Relaxed structures: F-43m TiCoSb(100) on C2/m Ga2O3(100)

2 cells of TiCoSb(100) on 2 of Ga2O3(100), with [001] along [001]; the film is strained by +4.1% and −0.6% in the plane and −0.7% along its normal. The learned potential PET-MAD placed the film on the substrate, for up to three pairs of terminations. DFT then relaxed up to 6 Å on each side of the interface, with the rest of the substrate held and the rest of the film rigid, and the same atoms of each slab alone.

The interface (16 Co, 32 Ga, 48 O, 16 Sb and 16 Ti atoms), relaxed in r2SCAN+rVV10:
128
Lattice="0 5.807 0 -6.0793 0 0 0 0 60.48" pbc="T T F"
O -4.562 1.219 7.035
O -1.522 1.219 7.035
O -4.56 4.522 7.053
O -1.52 4.522 7.053
Ga -3.042 5.777 7.312
Ga -0.002 5.777 7.312
Ga -4.56 2.866 7.912
Ga -1.52 2.866 7.912
O -3.04 2.854 8.974
O 0 2.854 8.974
O -3.04 5.8 9.202
O 0 5.8 9.202
Ga -4.559 5.769 10.217
Ga -1.52 5.769 10.217
Ga -3.042 2.958 10.923
Ga -0.002 2.958 10.923
O -4.561 1.573 11.127
O -1.521 1.573 11.127
O -4.561 4.153 11.058
O -1.522 4.153 11.058
O -3.04 2.749 12.946
O 0 2.749 12.946
O -3.04 0.141 13.034
O 0 0.141 13.034
Ga -4.559 1.353 13.114
Ga -1.52 1.353 13.114
Ga -3.04 4.341 13.922
Ga 0 4.341 13.922
O -4.559 1.485 15.045
O -1.52 1.485 15.045
O -4.559 4.299 14.961
O -1.52 4.299 14.961
Ga -3.04 1.442 16.083
Ga 0 1.442 16.083
Ga -4.559 4.431 16.891
Ga -1.52 4.431 16.891
O -3.04 5.643 16.971
O 0 5.643 16.971
O -3.04 3.035 17.059
O 0 3.035 17.059
O -4.559 4.206 18.888
O -1.52 4.206 18.888
O -4.559 1.599 18.976
O -1.52 1.599 18.976
Ga -3.04 2.811 19.056
Ga 0 2.811 19.056
Ga -4.559 5.799 19.863
Ga -1.52 5.799 19.863
O -3.04 5.756 20.902
O 0 5.756 20.902
O -3.04 2.943 20.986
O 0 2.943 20.986
Ga -4.559 2.9 22.025
Ga -1.52 2.9 22.025
Ga -3.04 0.081 22.833
Ga 0 0.081 22.833
O -4.559 1.293 22.913
O -1.52 1.293 22.913
O -4.559 4.492 23.001
O -1.52 4.492 23.001
O -6.078 5.652 24.822
O -3.016 5.653 24.824
O -6.07 3.053 24.906
O -3.009 3.052 24.897
Ga -4.54 4.25 24.988
Ga -1.502 4.266 25.001
Ga -2.986 1.446 25.772
Ga -0.007 1.441 25.773
O -4.536 1.397 26.742
O -1.495 1.402 26.853
O -4.52 4.352 26.909
O -1.483 4.357 26.954
Ga -6.023 4.265 27.958
Ga -3.017 4.356 27.983
Ga -4.497 1.433 28.611
Ga -1.525 1.462 28.826
O -5.961 0.073 28.898
O -3.052 0.154 28.909
O -5.999 2.656 28.867
O -3.037 2.722 28.862
Co -0.376 0.294 30.76
Sb -1.994 1.769 31.996
Sb -4.851 4.439 31.951
Ti -5.098 1.558 32.115
Ti -1.755 4.644 32.113
Co -3.374 0.155 33.489
Co -0.348 3.075 33.532
Ti -1.845 1.606 34.929
Ti -4.907 4.525 34.91
Sb -4.884 1.615 34.956
Sb -1.873 4.518 34.959
Co -0.336 0.16 36.381
Co -3.376 3.064 36.381
Ti -4.896 1.612 37.832
Sb -1.856 1.614 37.832
Sb -4.896 4.517 37.832
Ti -1.857 4.516 37.832
Co -3.376 0.16 39.281
Co -0.336 3.064 39.281
Sb -4.896 1.614 40.732
Ti -1.857 1.612 40.732
Ti -4.896 4.516 40.732
Sb -1.856 4.517 40.732
Co -0.336 0.16 42.181
Co -3.376 3.064 42.181
Ti -4.896 1.612 43.632
Sb -1.856 1.614 43.632
Sb -4.896 4.517 43.632
Ti -1.857 4.516 43.632
Co -3.376 0.16 45.081
Co -0.336 3.064 45.081
Sb -4.896 1.614 46.532
Ti -1.857 1.612 46.531
Ti -4.896 4.516 46.531
Sb -1.856 4.517 46.532
Co -0.336 0.16 47.981
Co -3.376 3.064 47.981
Sb -1.853 1.621 49.391
Sb -4.902 4.51 49.39
Ti -4.893 1.612 49.462
Ti -1.859 4.519 49.463
Co -3.378 0.162 50.835
Co -0.338 3.067 50.878
Ti -2.02 1.744 52.192
Ti -4.737 4.387 52.186
Sb -5.034 1.465 52.432
Sb -1.732 4.667 52.435
Co -3.377 3.061 53.432

The strained slab of F-43m TiCoSb(100) alone (16 Co, 16 Sb and 16 Ti atoms), relaxed in r2SCAN+rVV10:
48
Lattice="0 5.807 0 -6.0793 0 0 0 0 35.84" pbc="T T F"
Co -0.038 5.676 6.702
Sb -1.668 1.487 7.661
Sb -4.463 4.085 7.662
Ti -4.746 1.218 7.898
Ti -1.385 4.356 7.892
Co -3.066 5.691 9.232
Co -0.022 2.782 9.279
Ti -1.533 1.327 10.631
Ti -4.595 4.242 10.631
Sb -4.57 1.332 10.709
Sb -1.557 4.238 10.707
Co -3.063 2.784 12.118
Co -0.023 5.687 12.118
Ti -4.583 1.333 13.569
Sb -1.543 1.334 13.569
Sb -4.583 4.238 13.569
Ti -1.544 4.236 13.569
Co -0.023 2.784 15.018
Co -3.063 5.687 15.018
Sb -4.583 1.334 16.469
Ti -1.544 1.333 16.468
Ti -4.583 4.236 16.468
Sb -1.543 4.238 16.469
Co -3.063 2.784 17.918
Co -0.023 5.687 17.918
Ti -4.583 1.333 19.368
Sb -1.543 1.334 19.369
Sb -4.583 4.238 19.369
Ti -1.544 4.236 19.368
Co -0.023 2.784 20.818
Co -3.063 5.687 20.818
Sb -4.583 1.334 22.269
Ti -1.544 1.333 22.268
Ti -4.583 4.236 22.268
Sb -1.543 4.238 22.269
Co -3.063 2.784 23.718
Co -0.023 5.687 23.718
Sb -1.54 1.341 25.128
Sb -4.589 4.23 25.126
Ti -4.58 1.332 25.199
Ti -1.546 4.239 25.2
Co -0.025 2.787 26.615
Co -3.065 5.689 26.572
Ti -1.707 1.464 27.928
Ti -4.424 4.107 27.922
Sb -4.721 1.185 28.169
Sb -1.419 4.387 28.172
Co -3.064 2.781 29.168
